Relaxed structures: amorphous Ta1O2.14N0.24 on 4H-SiC

The learned potential PET-MAD made the insulator by melting and quenching. DFT then relaxed each cell, the stacks only partly.

A periodic stack with two interfaces, and hydrogen caps where the channel is cut (C120H24N8O70Si120Ta28), relaxed in r2SCAN:
370
Lattice="9.2284 5.328 0 -9.2284 5.328 0 0 0 45.1241" pbc="T T T"
Si -1.552 2.662 0.016
Si -3.044 5.307 0.027
Si 6.13 5.337 0.018
Si 4.636 7.976 0.029
Si 0.025 10.639 0.025
Si -1.554 7.985 0.057
C 0.006 1.771 0.578
C -7.665 4.429 0.631
C -4.587 4.422 0.628
C 1.532 4.443 0.589
C 4.61 4.425 0.646
C 7.683 4.443 0.62
C -6.149 7.055 0.595
C -3.088 7.097 0.602
C -0.009 7.077 0.598
C 3.069 7.099 0.593
C -1.536 4.419 0.68
C 6.16 7.096 0.653
Si -3.074 1.777 2.527
Si 0.002 1.776 2.501
Si -7.681 4.439 2.513
Si -4.609 4.436 2.515
Si -1.537 4.434 2.533
Si 1.535 4.443 2.498
Si 4.613 4.436 2.519
Si 7.687 4.442 2.517
Si -6.152 7.09 2.497
Si -3.08 7.103 2.513
Si 0.001 7.094 2.506
Si 3.073 7.102 2.505
C -1.538 0.888 3.142
C 1.538 0.888 3.142
C -6.152 3.552 3.142
C -3.076 3.552 3.142
C 0 3.552 3.142
C 3.076 3.552 3.142
C 6.152 3.552 3.142
C -4.614 6.216 3.142
C -1.538 6.216 3.142
C 1.538 6.216 3.142
C 4.614 6.216 3.142
C 0 8.88 3.142
Si -1.538 0.888 5.036
Si 1.538 0.888 5.036
Si -6.152 3.552 5.036
Si -3.076 3.552 5.036
Si 0 3.552 5.036
Si 3.076 3.552 5.036
Si 6.152 3.552 5.036
Si -4.614 6.216 5.036
Si -1.538 6.216 5.036
Si 1.538 6.216 5.036
Si 4.614 6.216 5.036
Si 0 8.88 5.036
C -3.076 1.776 5.666
C 0 1.776 5.666
C 3.076 1.776 5.666
C -7.69 4.44 5.666
C -4.614 4.44 5.666
C -1.538 4.44 5.666
C 1.538 4.44 5.666
C 4.614 4.44 5.666
C 7.69 4.44 5.666
C -3.076 7.104 5.666
C 0 7.104 5.666
C 3.076 7.104 5.666
Si -3.076 1.776 7.554
Si 0 1.776 7.554
Si 3.076 1.776 7.554
Si -7.69 4.44 7.554
Si -4.614 4.44 7.554
Si -1.538 4.44 7.554
Si 1.538 4.44 7.554
Si 4.614 4.44 7.554
Si 7.69 4.44 7.554
Si -3.076 7.104 7.554
Si 0 7.104 7.554
Si 3.076 7.104 7.554
C 0 0 8.178
C -4.614 2.664 8.178
C -1.538 2.664 8.178
C 1.538 2.664 8.178
C 4.614 2.664 8.178
C -6.152 5.328 8.178
C -3.076 5.328 8.178
C 0 5.328 8.178
C 3.076 5.328 8.178
C 6.152 5.328 8.178
C -1.538 7.992 8.178
C 1.538 7.992 8.178
Si 0 0 10.071
Si -4.614 2.664 10.071
Si -1.538 2.664 10.071
Si 1.538 2.664 10.071
Si 4.614 2.664 10.071
Si -6.152 5.328 10.071
Si -3.076 5.328 10.071
Si 0 5.328 10.071
Si 3.076 5.328 10.071
Si 6.152 5.328 10.071
Si -1.538 7.992 10.071
Si 1.538 7.992 10.071
C -3.076 1.776 10.702
C 0 1.776 10.702
C 3.076 1.776 10.702
C -7.69 4.44 10.702
C -4.614 4.44 10.702
C -1.538 4.44 10.702
C 1.538 4.44 10.702
C 4.614 4.44 10.702
C 7.69 4.44 10.702
C -3.076 7.104 10.702
C 0 7.104 10.702
C 3.076 7.104 10.702
H -3.076 1.776 11.772
H 0 1.776 11.772
H 3.076 1.776 11.772
H -7.69 4.44 11.772
H -4.614 4.44 11.772
H -1.538 4.44 11.772
H 1.538 4.44 11.772
H 4.614 4.44 11.772
H 7.69 4.44 11.772
H -3.076 7.104 11.772
H 0 7.104 11.772
H 3.076 7.104 11.772
H -3.076 1.776 15.632
H 0 1.776 15.632
H 3.076 1.776 15.632
H -7.69 4.44 15.632
H -4.614 4.44 15.632
H -1.538 4.44 15.632
H 1.538 4.44 15.632
H 4.614 4.44 15.632
H 7.69 4.44 15.632
H -3.076 7.104 15.632
H 0 7.104 15.632
H 3.076 7.104 15.632
C -3.076 1.776 16.702
C 0 1.776 16.702
C 3.076 1.776 16.702
C -7.69 4.44 16.702
C -4.614 4.44 16.702
C -1.538 4.44 16.702
C 1.538 4.44 16.702
C 4.614 4.44 16.702
C 7.69 4.44 16.702
C -3.076 7.104 16.702
C 0 7.104 16.702
C 3.076 7.104 16.702
Si 0 0 17.333
Si -4.614 2.664 17.333
Si -1.538 2.664 17.333
Si 1.538 2.664 17.333
Si 4.614 2.664 17.333
Si -6.152 5.328 17.333
Si -3.076 5.328 17.333
Si 0 5.328 17.333
Si 3.076 5.328 17.333
Si 6.152 5.328 17.333
Si -1.538 7.992 17.333
Si 1.538 7.992 17.333
C 0 0 19.227
C -4.614 2.664 19.227
C -1.538 2.664 19.227
C 1.538 2.664 19.227
C 4.614 2.664 19.227
C -6.152 5.328 19.227
C -3.076 5.328 19.227
C 0 5.328 19.227
C 3.076 5.328 19.227
C 6.152 5.328 19.227
C -1.538 7.992 19.227
C 1.538 7.992 19.227
Si -3.076 1.776 19.85
Si 0 1.776 19.85
Si 3.076 1.776 19.85
Si -7.69 4.44 19.85
Si -4.614 4.44 19.85
Si -1.538 4.44 19.85
Si 1.538 4.44 19.85
Si 4.614 4.44 19.85
Si 7.69 4.44 19.85
Si -3.076 7.104 19.85
Si 0 7.104 19.85
Si 3.076 7.104 19.85
C -3.076 1.776 21.738
C 0 1.776 21.738
C 3.076 1.776 21.738
C -7.69 4.44 21.738
C -4.614 4.44 21.738
C -1.538 4.44 21.738
C 1.538 4.44 21.738
C 4.614 4.44 21.738
C 7.69 4.44 21.738
C -3.076 7.104 21.738
C 0 7.104 21.738
C 3.076 7.104 21.738
Si -1.538 0.888 22.369
Si 1.538 0.888 22.369
Si -6.152 3.552 22.369
Si -3.076 3.552 22.369
Si 0 3.552 22.369
Si 3.076 3.552 22.369
Si 6.152 3.552 22.369
Si -4.614 6.216 22.369
Si -1.538 6.216 22.369
Si 1.538 6.216 22.369
Si 4.614 6.216 22.369
Si 0 8.88 22.369
C -1.538 0.888 24.262
C 1.538 0.888 24.262
C -6.152 3.552 24.262
C -3.076 3.552 24.262
C 0 3.552 24.262
C 3.076 3.552 24.262
C 6.152 3.552 24.262
C -4.614 6.216 24.262
C -1.538 6.216 24.262
C 1.538 6.216 24.262
C 4.614 6.216 24.262
C 0 8.88 24.262
Si -0.006 1.777 24.857
Si -7.685 4.437 24.882
Si -4.605 4.437 24.882
Si -1.54 4.441 24.881
Si 1.533 4.441 24.88
Si 4.613 4.434 24.912
Si 7.69 4.441 24.909
Si -6.142 7.106 24.891
Si 0.002 7.105 24.923
Si 3.069 7.113 24.875
Si 6.148 7.103 24.887
Si -3.068 7.107 24.957
C -0.017 1.79 26.709
C -1.542 4.44 26.741
C 3.055 7.133 26.741
C -4.592 4.438 26.76
C 1.528 4.439 26.757
C 4.605 4.438 26.826
C -7.673 4.453 26.763
C 7.694 4.463 26.817
C -6.132 7.11 26.78
C 0.011 7.112 26.835
C 6.134 7.106 26.774
C -3.052 7.119 26.967
Si 0.029 0.044 27.337
Si 1.526 2.656 27.301
Si 3.041 5.357 27.337
Si -1.55 2.665 27.359
Si -6.121 5.33 27.356
Si -3.048 5.28 27.441
Si -0.012 5.309 27.438
Si 6.14 5.349 27.42
Si 1.538 8.026 27.438
Si 4.591 7.985 27.368
Si 4.588 2.678 27.54
Si -1.464 8.046 27.546
O 1.439 2.525 28.91
O 2.892 5.578 28.935
O 0.215 0.126 28.965
O -1.585 2.655 28.987
O -5.93 5.286 28.994
O 4.416 7.99 29.02
O -3.048 4.964 29.109
N -0.201 5.123 29.113
O 6.077 5.395 29.058
O 1.554 8.159 29.121
O 4.468 2.695 29.193
O -1.152 8.284 29.166
Ta -1.28 4.183 30.22
Ta -4.735 4.529 30.294
Ta 3.031 6.933 30.275
Ta 0.88 1.524 30.393
Ta 0.099 9.147 30.467
O 8.064 5.16 30.955
Ta 6.15 5.315 30.955
O -7.846 5.087 31.101
O 4.244 5.833 31.143
Ta -4.949 7.766 31.137
O 2.394 2.275 31.221
O -0.301 2.723 31.166
O 3.452 8.598 31.248
O -3.142 3.666 31.322
O 1.476 6.538 31.254
N -4.476 6.026 31.407
O 5.88 3.582 31.474
O -0.882 5.284 31.884
N -0.149 8.364 32.325
O 6.355 6.538 32.406
Ta 0.254 6.472 32.728
Ta -3.229 2.944 33.076
O 4.04 2.863 33.139
O -1.434 2.861 33.786
O 1.807 6.208 33.913
O 4.388 7.709 33.886
O -3.163 4.718 34.027
O 8.421 5.47 33.971
O 1.398 2.031 34.177
N -1.111 7.019 34.333
Ta -0.45 8.998 34.281
Ta 3.203 2.212 34.636
O 1.343 9.033 34.711
Ta -0.445 1.834 34.954
Ta -2.738 6.257 34.969
N -5.568 5.751 35.159
Ta 3.212 6.716 35.159
O 4.661 5.626 35.587
O -3.864 7.718 35.578
Ta -6.749 4.633 36.02
O -1.95 1.483 36.065
O 0.095 3.436 36.107
O 2.873 3.268 36.191
O 3.301 8.283 36.238
O 0.69 0.508 36.274
O -1.039 9.236 36.253
O 2.118 5.82 36.554
O -2.49 5.99 36.792
Ta 1.473 4.123 37.111
Ta 5.953 5.839 37.113
Ta -3.609 7.503 37.604
Ta -0.095 10.092 37.716
O 5.47 3.992 37.764
O -7.02 4.937 37.906
O 5.112 6.987 38.074
O -5.134 6.785 38.347
O 0.214 8.299 38.41
N 7.585 5.622 38.469
O 0.339 5.353 38.572
N 1.581 2.955 38.741
O -2.299 7.303 39.056
Ta -6.764 6.333 39.415
Ta -0.521 6.904 39.438
O 0.623 0.5 39.557
Ta 0.49 3.943 40.06
Ta -1.354 0.93 40.31
O -6.105 4.881 40.554
O -0.968 5.328 40.745
N -0.756 2.732 40.871
O 2.953 2.043 40.975
O 6.144 6.523 40.99
O 0.147 7.674 41.003
O 1.674 4.427 41.347
O 4.33 4.543 41.318
O -1.053 10.024 41.279
O -3.455 4.101 41.422
O 3.581 7.518 41.37
Ta -5.227 3.937 41.946
Ta 4.727 6.139 42.193
Ta 3.094 3.374 42.286
Ta -1.681 4.304 42.332
Ta -0.164 8.841 42.515
O -5.945 5.008 43.427
O -0.29 5.142 43.448
O 1.714 2.749 43.491
O 4.465 2.716 43.483
O -1.627 2.781 43.494
O -2.907 5.263 43.522
O 3.212 5.269 43.467
O 5.976 5.467 43.519
O 4.645 7.908 43.506
O -1.507 8.054 43.502
O 1.361 8.106 43.469
O 0.07 10.472 43.522
Si 1.559 2.656 45.113
Si 4.596 2.656 45.119
Si -6.111 5.261 45.066
Si -0.043 5.284 45.081
Si 3.086 5.315 45.119
Si 1.524 7.992 45.119

A periodic stack with two interfaces, and hydrogen caps where the channel is cut (C120H24N8O70Si120Ta28), relaxed in r2SCAN:
370
Lattice="9.2284 5.328 0 -9.2284 5.328 0 0 0 46.0364" pbc="T T T"
Si 1.573 2.666 0.049
Si 6.163 5.326 0.019
Si -4.559 7.997 0.006
Si 0.012 0.007 0.072
Si -1.503 2.666 0.067
Si 3.091 5.333 0.074
C -4.621 4.448 0.544
C -3.077 1.779 0.591
C -7.667 4.448 0.61
C 1.549 4.441 0.629
C 4.63 4.441 0.642
C -6.107 7.12 0.628
C -3.04 7.096 0.601
C 0.008 7.095 0.57
C -1.529 9.771 0.642
C 0.03 1.772 0.661
C -1.529 4.437 0.676
C 3.063 7.115 0.658
Si 0.007 1.775 2.534
Si -7.68 4.438 2.507
Si -4.617 4.442 2.478
Si -1.538 4.443 2.526
Si 1.536 4.439 2.519
Si 4.617 4.437 2.524
Si -6.14 7.104 2.513
Si -3.066 7.098 2.499
Si 0 7.1 2.493
Si 3.069 7.11 2.526
Si 6.149 7.104 2.506
Si -1.539 9.766 2.523
C -1.538 0.888 3.142
C 1.538 0.888 3.142
C -6.152 3.552 3.142
C -3.076 3.552 3.142
C 0 3.552 3.142
C 3.076 3.552 3.142
C 6.152 3.552 3.142
C -4.614 6.216 3.142
C -1.538 6.216 3.142
C 1.538 6.216 3.142
C 4.614 6.216 3.142
C 0 8.88 3.142
Si -1.538 0.888 5.036
Si 1.538 0.888 5.036
Si -6.152 3.552 5.036
Si -3.076 3.552 5.036
Si 0 3.552 5.036
Si 3.076 3.552 5.036
Si 6.152 3.552 5.036
Si -4.614 6.216 5.036
Si -1.538 6.216 5.036
Si 1.538 6.216 5.036
Si 4.614 6.216 5.036
Si 0 8.88 5.036
C -3.076 1.776 5.666
C 0 1.776 5.666
C 3.076 1.776 5.666
C -7.69 4.44 5.666
C -4.614 4.44 5.666
C -1.538 4.44 5.666
C 1.538 4.44 5.666
C 4.614 4.44 5.666
C 7.69 4.44 5.666
C -3.076 7.104 5.666
C 0 7.104 5.666
C 3.076 7.104 5.666
Si -3.076 1.776 7.554
Si 0 1.776 7.554
Si 3.076 1.776 7.554
Si -7.69 4.44 7.554
Si -4.614 4.44 7.554
Si -1.538 4.44 7.554
Si 1.538 4.44 7.554
Si 4.614 4.44 7.554
Si 7.69 4.44 7.554
Si -3.076 7.104 7.554
Si 0 7.104 7.554
Si 3.076 7.104 7.554
C 0 0 8.178
C -4.614 2.664 8.178
C -1.538 2.664 8.178
C 1.538 2.664 8.178
C 4.614 2.664 8.178
C -6.152 5.328 8.178
C -3.076 5.328 8.178
C 0 5.328 8.178
C 3.076 5.328 8.178
C 6.152 5.328 8.178
C -1.538 7.992 8.178
C 1.538 7.992 8.178
Si 0 0 10.071
Si -4.614 2.664 10.071
Si -1.538 2.664 10.071
Si 1.538 2.664 10.071
Si 4.614 2.664 10.071
Si -6.152 5.328 10.071
Si -3.076 5.328 10.071
Si 0 5.328 10.071
Si 3.076 5.328 10.071
Si 6.152 5.328 10.071
Si -1.538 7.992 10.071
Si 1.538 7.992 10.071
C -3.076 1.776 10.702
C 0 1.776 10.702
C 3.076 1.776 10.702
C -7.69 4.44 10.702
C -4.614 4.44 10.702
C -1.538 4.44 10.702
C 1.538 4.44 10.702
C 4.614 4.44 10.702
C 7.69 4.44 10.702
C -3.076 7.104 10.702
C 0 7.104 10.702
C 3.076 7.104 10.702
H -3.076 1.776 11.772
H 0 1.776 11.772
H 3.076 1.776 11.772
H -7.69 4.44 11.772
H -4.614 4.44 11.772
H -1.538 4.44 11.772
H 1.538 4.44 11.772
H 4.614 4.44 11.772
H 7.69 4.44 11.772
H -3.076 7.104 11.772
H 0 7.104 11.772
H 3.076 7.104 11.772
H -3.076 1.776 15.632
H 0 1.776 15.632
H 3.076 1.776 15.632
H -7.69 4.44 15.632
H -4.614 4.44 15.632
H -1.538 4.44 15.632
H 1.538 4.44 15.632
H 4.614 4.44 15.632
H 7.69 4.44 15.632
H -3.076 7.104 15.632
H 0 7.104 15.632
H 3.076 7.104 15.632
C -3.076 1.776 16.702
C 0 1.776 16.702
C 3.076 1.776 16.702
C -7.69 4.44 16.702
C -4.614 4.44 16.702
C -1.538 4.44 16.702
C 1.538 4.44 16.702
C 4.614 4.44 16.702
C 7.69 4.44 16.702
C -3.076 7.104 16.702
C 0 7.104 16.702
C 3.076 7.104 16.702
Si 0 0 17.333
Si -4.614 2.664 17.333
Si -1.538 2.664 17.333
Si 1.538 2.664 17.333
Si 4.614 2.664 17.333
Si -6.152 5.328 17.333
Si -3.076 5.328 17.333
Si 0 5.328 17.333
Si 3.076 5.328 17.333
Si 6.152 5.328 17.333
Si -1.538 7.992 17.333
Si 1.538 7.992 17.333
C 0 0 19.227
C -4.614 2.664 19.227
C -1.538 2.664 19.227
C 1.538 2.664 19.227
C 4.614 2.664 19.227
C -6.152 5.328 19.227
C -3.076 5.328 19.227
C 0 5.328 19.227
C 3.076 5.328 19.227
C 6.152 5.328 19.227
C -1.538 7.992 19.227
C 1.538 7.992 19.227
Si -3.076 1.776 19.85
Si 0 1.776 19.85
Si 3.076 1.776 19.85
Si -7.69 4.44 19.85
Si -4.614 4.44 19.85
Si -1.538 4.44 19.85
Si 1.538 4.44 19.85
Si 4.614 4.44 19.85
Si 7.69 4.44 19.85
Si -3.076 7.104 19.85
Si 0 7.104 19.85
Si 3.076 7.104 19.85
C -3.076 1.776 21.738
C 0 1.776 21.738
C 3.076 1.776 21.738
C -7.69 4.44 21.738
C -4.614 4.44 21.738
C -1.538 4.44 21.738
C 1.538 4.44 21.738
C 4.614 4.44 21.738
C 7.69 4.44 21.738
C -3.076 7.104 21.738
C 0 7.104 21.738
C 3.076 7.104 21.738
Si -1.538 0.888 22.369
Si 1.538 0.888 22.369
Si -6.152 3.552 22.369
Si -3.076 3.552 22.369
Si 0 3.552 22.369
Si 3.076 3.552 22.369
Si 6.152 3.552 22.369
Si -4.614 6.216 22.369
Si -1.538 6.216 22.369
Si 1.538 6.216 22.369
Si 4.614 6.216 22.369
Si 0 8.88 22.369
C -1.538 0.888 24.262
C 1.538 0.888 24.262
C -6.152 3.552 24.262
C -3.076 3.552 24.262
C 0 3.552 24.262
C 3.076 3.552 24.262
C 6.152 3.552 24.262
C -4.614 6.216 24.262
C -1.538 6.216 24.262
C 1.538 6.216 24.262
C 4.614 6.216 24.262
C 0 8.88 24.262
Si -0.003 1.775 24.873
Si 3.076 1.775 24.894
Si -4.614 4.436 24.889
Si -1.544 4.439 24.911
Si 1.537 4.442 24.903
Si 4.614 4.44 24.893
Si 7.686 4.441 24.909
Si -3.08 7.106 24.88
Si -0.006 7.102 24.874
Si 3.078 7.098 24.919
Si 6.15 7.1 24.892
Si 1.537 9.762 24.864
C -0.009 1.776 26.738
C -0.031 7.097 26.74
C 1.528 9.748 26.724
C 3.066 1.772 26.808
C -4.624 4.44 26.768
C -1.563 4.442 26.838
C 1.526 4.441 26.814
C 4.605 4.431 26.773
C 7.676 4.444 26.847
C -3.099 7.113 26.751
C 3.07 7.087 26.845
C 6.14 7.096 26.758
Si -6.166 5.3 27.347
Si -1.556 2.636 27.403
Si 1.514 2.655 27.384
Si 4.607 2.669 27.396
Si -9.208 5.335 27.352
Si -0.016 5.341 27.403
Si 6.111 5.342 27.434
Si -3.122 5.352 27.409
Si -1.568 7.971 27.39
Si 1.501 7.97 27.369
Si -4.603 2.676 27.458
Si 3.082 5.293 27.461
O 1.392 2.607 29.031
O -6.274 5.159 28.989
O -8.975 5.424 28.995
O -3.265 5.572 29.031
O -1.624 7.805 29.043
N -1.495 2.444 29.115
N -4.394 2.704 29.138
O 4.675 2.72 29.064
O 3.191 5.097 29.093
O 5.941 5.406 29.084
O -0.003 5.537 29.05
N 1.276 8.02 29.088
Ta 1.659 9.645 30.081
Ta -3.175 1.924 30.233
Ta 0.039 1.923 30.184
Ta -0.125 7.04 30.214
Ta -3.378 6.918 30.404
Ta 4.442 4.503 30.467
O 7.862 6.002 31.014
O -3.362 8.7 31.114
O -1.731 6.504 31.22
O -0.011 8.885 31.201
O -8.025 5.923 31.305
O 4.911 6.057 31.334
O -6.413 3.929 31.545
O -4.779 6.244 31.541
O 0 3.172 31.616
O 1.102 6.403 31.597
O -2.724 3.106 31.752
O 3.333 3.907 31.929
Ta 8.658 5.017 32.5
Ta -6.193 5.501 32.624
Ta -1.342 3.182 33.031
O 2.329 1.853 33.319
O -1.124 1.353 33.392
O -0.739 5.13 33.396
Ta 0.837 6.043 33.393
O -8.126 4.82 33.57
Ta 3.182 3.407 33.788
N -1.409 9.342 33.926
O 4.972 3.144 34.106
O 2.255 5.073 34.115
N -5.235 5.014 34.165
O 0.768 7.552 34.438
O -2.68 3.645 34.455
O -0.043 3.125 34.704
Ta -3.749 4.889 35.233
Ta -2.582 8.478 35.246
Ta 0.466 9.336 35.282
O -2.846 6.553 35.437
O 2.398 2.925 35.805
O 0.435 0.535 36.025
Ta 0.652 2.4 36.149
O 2.165 9.03 36.233
N 5.629 4.219 36.444
O -0.918 8.597 36.351
O -4.245 3.902 36.822
O 3.486 6.495 37.114
O 6.339 6.812 37.428
O -0.629 3.111 37.499
Ta 3.288 8.277 37.582
Ta 5.083 5.461 37.651
Ta -2.421 3.24 38.178
O -2.524 5.077 38.677
O 1.767 8.31 38.759
O -4.668 2.968 39.053
O 4.962 4.653 39.33
O -4.383 7.259 39.335
O -1.394 7.465 39.492
O 0.804 5.687 39.66
Ta 0.435 7.455 39.825
O -2.309 2.586 39.874
Ta -2.958 6.409 40.115
O 2.478 3.769 40.194
Ta 4.209 3.321 40.65
Ta -3.915 3.116 41.015
O -3.96 4.971 40.978
Ta 0.94 4.472 41.293
O -0.915 5.007 41.634
O -3.195 7.595 41.613
O 0.638 7.969 41.564
O 3.757 7.644 41.741
O 3.385 1.978 41.893
O 0.81 2.772 42.068
O 4.768 4.464 42.059
O -7.996 5.203 42.195
O 1.934 5.608 42.275
O -1.498 9.58 42.255
O -2.752 2.973 42.378
Ta 2.037 1.421 43.025
Ta 0.148 9.25 43.094
Ta 6.112 3.685 43.226
Ta -1.599 4.279 43.43
Ta 2.929 6.993 43.394
N 1.508 8.025 44.214
N -2.894 5.226 44.276
O -6.281 5.608 44.332
O -1.47 8.197 44.337
O -0.081 5.121 44.386
O 6.164 5.165 44.405
O 4.355 7.825 44.389
O -4.323 8.08 44.4
O 1.666 2.614 44.459
O -1.364 2.701 44.489
O 3.137 5.452 44.476
O 0.055 10.591 44.463
Si -3.047 5.311 45.969
Si -0.002 5.29 46.013
Si -6.151 5.375 45.97
Si -1.515 8.001 46.011
Si 1.536 8.004 46.005
Si 4.591 7.982 46.016
